Relaxed structures from a DFT study of interstitial Cu at the Ga core of the 90° Shockley partial in GaAs (F-43m)

They can include metastable forms and reference structures, such as a clean host or a free molecule. Learned potentials proposed many of the starting structures, and made any amorphous part.

The host after the guest has left (288 As and 288 Ga atoms), relaxed in r2SCAN:
576
Lattice="19.6274 -19.6999 0.0151 21.968 19.6999 -0.0305 0 0 16.0337" pbc="T T T"
As 10.974 -10.273 0.007
As 17.963 -10.25 0.007
As 24.879 -10.228 0.005
Ga 20.281 -9.432 0.007
Ga 27.183 -9.423 0
As 20.313 -6.978 0.016
As 27.202 -6.983 0.012
Ga 22.63 -6.152 0.014
Ga 29.505 -6.18 0.021
Ga 15.693 -6.144 0.01
As 15.813 -3.684 0.016
As 22.739 -3.701 0.022
As 29.544 -3.741 0.011
Ga 18.178 -2.872 0.021
Ga 25.054 -2.863 0.009
As 3.411 -0.433 0.001
As 18.491 -0.426 0.041
As 25.305 -0.422 0.036
Ga 20.826 0.417 0.016
As 28.128 2.812 0.008
As 35.441 2.818 -0.017
As 21.137 2.863 0.014
As 14.364 3.002 0
Ga 30.542 3.556 0.049
Ga 23.479 3.692 0.01
Ga 16.653 3.752 0.01
As 30.59 6.064 0.008
As 16.715 6.184 0.01
As 23.584 6.152 0.003
Ga 32.922 6.928 -0.019
Ga 19.012 6.989 0.002
Ga 25.916 6.965 0.003
As 12.136 9.43 -0.014
As 19.026 9.434 -0.003
As 25.946 9.428 -0.009
Ga 14.437 10.219 0.019
Ga 28.273 10.24 -0.006
Ga 21.324 10.257 -0.013
As 14.409 12.651 0.047
As 28.244 12.709 -0.025
Ga 16.691 13.473 -0.023
Ga 31.849 -3.009 0.153
Ga 13.901 0.621 0.281
As 32.365 -0.619 0.583
Ga 11.622 0.677 1.235
As 34.678 -0.602 1.708
As 12.21 -3.546 1.879
As 28.69 -0.455 1.945
As 10.993 2.974 1.863
Ga 6.485 3.769 1.917
As 16.983 -16.818 1.993
Ga 19.279 -15.981 1.999
As 19.167 -13.53 2.003
As 26.048 -13.498 1.986
Ga 14.457 -12.756 2.004
Ga 21.467 -12.705 2.002
As 14.459 -10.269 2.004
As 21.437 -10.254 2.008
As 28.312 -10.257 2
Ga 30.62 -9.492 2.003
Ga 9.813 -9.414 2.013
Ga 16.791 -9.438 2.013
Ga 23.738 -9.422 2.01
As 30.607 -7.073 2.007
As 16.83 -6.969 2.026
As 23.767 -6.976 2.014
As 9.825 -6.916 1.997
Ga 19.167 -6.157 2.023
Ga 26.074 -6.16 2.01
Ga 12.164 -6.048 1.954
As 5.002 -3.705 2
As 19.286 -3.698 2.038
As 26.158 -3.712 2.009
Ga 35.1 -3.008 1.972
Ga 7.325 -2.89 2.023
Ga 21.624 -2.864 2.027
Ga 28.466 -2.91 2.011
Ga 14.66 -2.822 2.002
As 6.904 -0.429 1.988
As 21.88 -0.413 2.049
Ga 4.53 0.432 1.985
Ga 24.212 0.43 2.02
Ga 39.3 0.431 1.957
As 4.235 2.884 1.977
As 17.709 2.865 2.021
As 24.616 2.87 2.02
Ga 34.137 3.551 1.982
Ga 20.023 3.692 2.022
Ga 27 3.67 2.011
Ga 13.24 3.858 1.97
As 20.129 6.147 2.009
As 27.077 6.14 2.011
As 34.092 6.059 1.978
As 13.279 6.265 2.003
Ga 29.433 6.918 2.018
Ga 8.71 7.016 1.955
Ga 15.591 6.998 2.013
Ga 22.441 6.976 2.006
As 15.59 9.426 2.017
As 22.471 9.435 1.996
As 29.46 9.413 1.998
Ga 17.881 10.245 2.002
Ga 24.785 10.254 1.993
As 17.839 12.688 1.991
As 24.752 12.715 1.98
Ga 20.123 13.521 1.982
Ga 27.067 13.532 1.98
As 20.017 15.973 1.964
Ga 22.291 16.813 1.961
As 21.987 19.273 1.966
Ga 32.893 -6.287 2.09
As 15.134 -0.402 2.113
Ga 17.453 0.416 2.075
As 31.689 2.745 2.097
As 32.853 -3.862 2.178
Ga 30.968 0.365 2.333
As 11.507 -0.314 3.677
Ga 35.715 0.403 3.814
Ga 11.125 -2.761 3.941
As 38.106 -0.43 3.89
Ga 27.64 0.384 3.944
Ga 9.932 3.776 3.901
As 20.443 -16.82 4.001
Ga 22.724 -15.979 4.001
As 15.672 -13.546 4.002
As 22.617 -13.534 4.007
Ga 17.99 -12.717 4.005
Ga 24.903 -12.707 4.002
As 10.976 -10.276 4.013
As 17.967 -10.259 4.011
As 24.867 -10.267 4.011
Ga 27.163 -9.465 4.005
Ga 13.296 -9.401 3.999
Ga 20.285 -9.437 4.013
As 20.324 -6.982 4.019
As 27.158 -7.038 4.013
As 13.316 -6.905 3.983
Ga 29.469 -6.322 4.01
Ga 22.64 -6.15 4.017
Ga 8.66 -6.06 4.007
Ga 15.673 -6.117 4.029
As 29.45 -3.915 3.998
As 36.241 -3.762 3.992
As 22.755 -3.699 4.022
As 15.762 -3.648 4.048
As 8.677 -3.546 3.998
Ga 3.79 -2.894 3.999
Ga 18.147 -2.856 4.041
Ga 25.073 -2.872 4.014
As 3.459 -0.432 3.994
As 25.323 -0.42 4.014
Ga 1.132 0.426 3.984
Ga 7.559 0.653 4.005
As 28.138 2.819 4.035
As 35.416 2.847 3.966
As 14.269 2.894 3.975
As 21.143 2.869 4.029
As 7.611 3.037 3.974
Ga 16.591 3.686 4.02
Ga 23.482 3.703 4.02
Ga 37.745 3.694 3.958
As 16.686 6.138 4.016
As 9.852 6.211 3.959
As 23.591 6.164 4.013
Ga 32.932 6.925 3.992
Ga 12.143 7.029 4.008
Ga 18.991 6.96 4.012
Ga 25.924 6.983 4.009
As 12.129 9.45 4.013
As 19.018 9.412 4.002
As 25.964 9.452 3.998
Ga 14.445 10.199 4.027
Ga 21.316 10.245 4
Ga 28.297 10.274 3.994
As 21.278 12.701 3.987
As 28.295 12.761 3.981
Ga 16.692 13.49 3.997
Ga 23.577 13.524 3.984
As 23.464 15.981 3.969
Ga 18.857 16.818 3.955
As 18.465 -0.41 4.118
Ga 13.95 0.436 4.075
Ga 20.812 0.422 4.076
Ga 30.565 3.586 4.101
As 30.591 6.08 4.051
As 14.427 12.623 4.05
Ga 31.668 -3.046 4.184
As 31.143 -0.644 4.669
As 28.881 -0.614 5.795
Ga 10.892 0.658 5.781
As 34.814 -0.474 5.865
Ga 39.255 0.42 5.908
As 21.988 19.284 5.945
As 16.961 -16.824 5.996
Ga 19.267 -15.991 6.003
As 19.159 -13.537 6.012
As 26.052 -13.488 6.017
Ga 14.5 -12.71 6.007
Ga 21.462 -12.713 6.015
As 21.431 -10.26 6.019
As 28.315 -10.251 6.007
As 14.481 -10.238 6
Ga 30.617 -9.465 6.035
Ga 9.814 -9.417 6.018
Ga 16.81 -9.426 6.014
Ga 23.732 -9.432 6.014
As 16.851 -6.965 6.016
As 23.759 -6.986 6.023
As 30.606 -7.043 6.038
As 9.822 -6.92 6.016
Ga 19.187 -6.152 6.023
Ga 26.067 -6.188 6.022
Ga 12.166 -6.076 6.006
As 5.012 -3.703 5.998
As 19.313 -3.697 6.026
As 26.134 -3.745 6.026
As 12.217 -3.579 6.002
Ga 28.441 -3.015 5.994
Ga 7.335 -2.884 5.982
Ga 21.655 -2.863 6.031
Ga 35.083 -2.936 5.976
As 6.9 -0.418 6.042
As 21.97 -0.417 6.046
Ga 4.537 0.437 5.992
Ga 24.301 0.431 6.039
As 4.246 2.888 5.99
As 17.69 2.867 6.034
As 24.619 2.878 6.027
As 10.983 3.04 5.973
Ga 20.017 3.69 6.027
Ga 26.984 3.685 6.016
Ga 34.229 3.672 6.01
Ga 6.495 3.781 6.03
Ga 13.309 3.79 6.009
As 20.125 6.149 6.02
As 34.152 6.141 5.994
As 13.273 6.216 6.01
As 27.076 6.151 6.016
Ga 8.717 7.017 5.975
Ga 15.585 6.978 6.021
Ga 22.441 6.976 6.016
Ga 29.421 6.957 6.029
As 15.59 9.407 6.025
As 22.474 9.435 6.006
As 29.454 9.438 6.007
Ga 17.883 10.232 6.004
Ga 24.789 10.254 6.003
As 17.848 12.674 5.99
As 24.757 12.717 5.989
Ga 20.125 13.531 5.987
Ga 27.073 13.531 5.984
As 20.02 15.987 5.963
Ga 22.297 16.825 5.969
Ga 32.907 -6.287 6.062
As 32.874 -3.862 6.109
Ga 14.627 -2.781 6.07
Ga 17.283 0.429 6.103
As 31.907 2.806 6.105
As 14.863 -0.321 6.215
Ga 32.559 0.408 6.333
As 10.212 -0.439 7.817
Ga 10.845 -2.862 7.941
As 38.233 -0.436 7.941
Ga 35.922 0.371 7.865
As 20.439 -16.821 8.006
Ga 22.722 -15.985 8.016
As 15.677 -13.534 8.015
As 22.625 -13.531 8.015
Ga 17.994 -12.708 8.02
Ga 24.903 -12.665 8.016
As 10.98 -10.261 8.026
As 17.968 -10.247 8.023
As 24.882 -10.226 8.018
Ga 13.31 -9.424 8.009
Ga 20.287 -9.427 8.025
Ga 27.185 -9.418 8.012
As 20.326 -6.97 8.032
As 27.206 -6.977 8.027
As 13.351 -6.947 7.991
Ga 29.514 -6.184 8.042
Ga 8.597 -6.145 8.025
Ga 15.7 -6.141 8.021
Ga 22.647 -6.143 8.032
As 36.245 -3.79 7.962
As 8.512 -3.678 8.025
As 15.825 -3.68 8.02
As 22.773 -3.687 8.038
As 29.563 -3.736 8.039
Ga 3.823 -2.871 8.014
Ga 18.191 -2.865 8.033
Ga 25.103 -2.859 8.04
As 3.515 -0.409 8.034
As 18.519 -0.42 8.034
As 25.509 -0.419 7.976
Ga 1.143 0.425 7.992
Ga 20.857 0.419 8.034
Ga 27.918 0.4 7.983
As 28.191 2.849 7.995
As 35.444 2.816 7.995
As 7.644 2.931 8.006
As 21.145 2.869 8.032
As 14.376 3.015 8.043
Ga 23.485 3.698 8.034
Ga 37.747 3.704 7.985
Ga 9.882 3.833 8.011
Ga 16.662 3.766 8.043
As 30.602 6.1 8.023
As 9.849 6.249 7.986
As 16.72 6.197 8.033
As 23.587 6.157 8.023
Ga 32.938 6.945 8.001
Ga 12.152 7.019 8.018
Ga 19.016 7 8.024
Ga 25.921 6.964 8.025
As 12.137 9.44 8.017
As 19.031 9.445 8.016
As 25.95 9.43 8.012
Ga 14.447 10.202 8.028
Ga 28.275 10.244 8.015
Ga 21.329 10.269 8.008
As 14.422 12.625 8.043
As 21.289 12.724 7.995
As 28.248 12.715 7.999
Ga 16.696 13.471 7.986
Ga 23.59 13.545 7.993
As 23.487 16.003 7.976
Ga 18.86 16.801 7.967
Ga 7.936 0.485 8.07
Ga 30.596 3.612 8.066
Ga 31.882 -3.024 8.165
Ga 13.884 0.638 8.332
As 32.45 -0.634 8.569
Ga 11.676 0.633 9.438
As 34.713 -0.624 9.735
As 12.254 -3.589 9.897
As 16.982 -16.818 10.008
Ga 19.28 -15.981 10.014
As 19.17 -13.528 10.019
As 26.047 -13.483 10.006
Ga 14.467 -12.746 10.021
Ga 21.471 -12.703 10.02
As 14.467 -10.261 10.021
As 21.443 -10.25 10.024
As 28.306 -10.229 10.018
Ga 30.614 -9.47 10.033
Ga 9.815 -9.408 10.036
Ga 16.798 -9.43 10.029
Ga 23.744 -9.414 10.027
As 30.602 -7.051 10.043
As 16.839 -6.96 10.039
As 23.78 -6.965 10.033
As 9.829 -6.911 10.025
Ga 12.179 -6.075 9.968
Ga 19.179 -6.147 10.038
Ga 26.088 -6.142 10.033
As 5.031 -3.673 10.027
As 19.308 -3.687 10.049
As 26.201 -3.691 10.043
Ga 35.126 -3.033 9.981
Ga 21.655 -2.855 10.042
Ga 14.695 -2.812 10.01
As 21.984 -0.409 10.033
As 28.854 -0.441 10.045
Ga 24.368 0.413 10.015
Ga 39.289 0.429 9.957
As 4.238 2.881 10.003
As 17.728 2.872 10.041
As 24.649 2.866 10.025
As 10.982 2.952 9.962
Ga 27.033 3.647 10.043
Ga 34.149 3.57 9.999
Ga 20.035 3.702 10.039
Ga 6.478 3.784 9.991
Ga 13.227 3.848 10.014
As 27.094 6.125 10.021
As 34.106 6.074 9.995
As 20.136 6.157 10.027
As 13.281 6.26 10.036
Ga 29.442 6.925 10.044
Ga 8.7 7.049 9.985
Ga 15.59 7.001 10.038
Ga 22.447 6.985 10.027
As 15.589 9.43 10.04
As 22.478 9.444 10.015
As 29.464 9.419 10.018
Ga 17.879 10.25 10.02
Ga 24.792 10.266 10.013
As 17.837 12.695 10.007
As 24.765 12.73 10.001
Ga 20.121 13.529 9.998
Ga 27.081 13.56 10.006
As 20.014 15.981 9.977
Ga 22.291 16.82 9.975
As 21.991 19.279 9.956
Ga 32.91 -6.331 10.081
As 32.904 -3.93 10.148
Ga 28.523 -2.89 10.067
Ga 7.347 -2.8 10.063
As 15.213 -0.4 10.097
Ga 4.657 0.437 10.051
Ga 17.504 0.417 10.068
As 31.723 2.792 10.1
As 7.043 -0.335 10.174
Ga 31.189 0.389 10.346
As 11.785 -0.377 11.708
Ga 11.182 -2.766 11.942
As 38.1 -0.429 11.903
Ga 35.7 0.395 11.858
As 20.436 -16.819 12.017
Ga 22.719 -15.979 12.023
As 15.672 -13.546 12.02
As 22.618 -13.531 12.024
Ga 17.991 -12.716 12.022
Ga 24.903 -12.692 12.024
As 10.981 -10.274 12.032
As 17.969 -10.255 12.028
As 24.871 -10.251 12.03
Ga 13.301 -9.4 12.019
Ga 20.288 -9.432 12.029
Ga 27.164 -9.432 12.026
As 20.33 -6.975 12.036
As 27.172 -7.004 12.039
As 13.323 -6.908 12.007
Ga 29.471 -6.234 12.044
Ga 15.678 -6.114 12.043
Ga 22.648 -6.141 12.038
Ga 8.669 -6.019 12.031
As 36.241 -3.764 12.02
As 22.775 -3.69 12.041
As 8.697 -3.502 12.031
Ga 3.781 -2.88 12.014
Ga 18.16 -2.851 12.05
As 3.444 -0.422 11.99
As 25.42 -0.417 12.048
Ga 1.124 0.427 11.982
As 35.408 2.844 11.988
As 14.296 2.877 11.992
As 21.161 2.868 12.036
As 7.578 3.013 12
Ga 16.595 3.692 12.035
Ga 23.502 3.693 12.033
Ga 37.738 3.69 11.977
Ga 9.853 3.841 11.969
As 16.691 6.143 12.037
As 23.602 6.158 12.023
As 9.85 6.262 11.972
Ga 32.936 6.928 12.01
Ga 12.143 7.045 12.033
Ga 18.993 6.966 12.029
Ga 25.935 6.976 12.021
As 19.016 9.417 12.02
As 12.134 9.464 12.033
As 25.972 9.45 12.011
Ga 21.315 10.25 12.017
Ga 28.303 10.284 12.014
As 21.274 12.706 12.004
As 28.307 12.774 12.001
Ga 16.688 13.491 12.016
Ga 23.573 13.529 11.999
As 23.458 15.985 11.983
Ga 18.853 16.82 11.973
As 29.519 -3.824 12.068
As 15.775 -3.646 12.062
Ga 31.8 -3.015 12.123
Ga 25.101 -2.858 12.053
As 18.509 -0.408 12.111
Ga 27.793 0.342 12.133
Ga 14.078 0.405 12.093
Ga 20.861 0.418 12.057
As 28.163 2.811 12.067
Ga 30.573 3.581 12.123
As 30.6 6.079 12.069
Ga 14.447 10.211 12.052
As 14.424 12.631 12.075
Ga 8.083 0.626 12.262
As 31.426 -0.682 12.452
Ga 10.306 0.619 13.339
As 34.855 -0.473 13.941
Ga 39.243 0.416 13.925
As 10.947 2.936 13.93
As 21.971 19.283 13.947
As 16.954 -16.826 14.016
Ga 19.259 -15.991 14.019
As 19.158 -13.536 14.029
As 26.044 -13.485 14.037
Ga 14.495 -12.714 14.026
Ga 21.461 -12.709 14.029
As 21.433 -10.255 14.036
As 14.478 -10.24 14.022
As 28.311 -10.232 14.025
Ga 9.814 -9.413 14.034
Ga 16.808 -9.426 14.031
Ga 23.735 -9.42 14.033
Ga 30.613 -9.448 14.048
As 16.846 -6.964 14.035
As 23.767 -6.974 14.044
As 9.826 -6.916 14.03
Ga 19.181 -6.152 14.039
Ga 26.074 -6.152 14.046
Ga 12.168 -6.064 14.028
As 4.997 -3.71 14.007
As 19.305 -3.697 14.044
As 12.222 -3.572 14.032
Ga 21.646 -2.865 14.042
Ga 35.088 -2.932 14.014
Ga 7.295 -2.821 14.001
Ga 28.462 -2.827 14.038
As 6.737 -0.406 14.03
Ga 4.463 0.427 14.022
Ga 24.281 0.419 14.037
As 4.229 2.887 14.011
As 17.702 2.863 14.042
As 24.625 2.869 14.043
Ga 13.24 3.731 13.997
Ga 20.025 3.685 14.035
Ga 26.995 3.683 14.046
Ga 34.207 3.659 14.032
Ga 6.482 3.781 14.013
As 20.129 6.144 14.032
As 34.148 6.131 14.012
As 13.264 6.175 14.015
As 27.076 6.15 14.032
Ga 29.423 6.948 14.048
Ga 8.704 7.039 13.984
Ga 15.566 6.969 14.039
Ga 22.444 6.969 14.026
As 22.472 9.429 14.018
As 29.457 9.432 14.024
Ga 17.875 10.227 14.023
Ga 24.787 10.247 14.014
As 17.839 12.67 14.011
As 24.751 12.709 14.001
Ga 20.116 13.528 14.004
Ga 27.064 13.531 13.996
As 20.007 15.985 13.985
Ga 22.284 16.823 13.984
As 30.605 -7.027 14.053
Ga 32.904 -6.263 14.091
As 32.875 -3.844 14.134
As 26.177 -3.712 14.06
Ga 14.635 -2.789 14.087
As 28.978 -0.464 14.091
As 21.95 -0.419 14.055
Ga 17.327 0.421 14.111
As 31.891 2.776 14.126
As 15.58 9.405 14.051
As 14.934 -0.339 14.238
Ga 32.557 0.37 14.28
As 10.176 -0.388 15.642
Ga 10.808 -2.782 15.933
Ga 27.65 0.356 15.92
Ga 35.952 0.385 15.907
Ga 9.865 3.815 15.921
As 20.426 -16.821 16.025
Ga 22.709 -15.981 16.019
As 15.675 -13.535 16.033
As 22.619 -13.529 16.033
Ga 17.991 -12.71 16.036
Ga 24.899 -12.666 16.027
Ga 13.301 -9.424 16.03
As 13.342 -6.941 16.016
Ga 8.591 -6.142 16.03
As 36.237 -3.791 16.001
As 8.502 -3.678 16.014
Ga 3.799 -2.887 16.016
As 38.251 -0.438 15.979
Ga 1.082 0.42 16.014
Ga 7.895 0.434 15.977
As 7.632 2.899 15.986
Ga 37.743 3.706 16.005
As 9.843 6.235 15.978
Ga 12.146 7.006 16.009
As 21.28 12.712 16.009
Ga 23.579 13.531 16.004
As 23.468 15.987 15.989
Ga 18.855 16.798 15.997
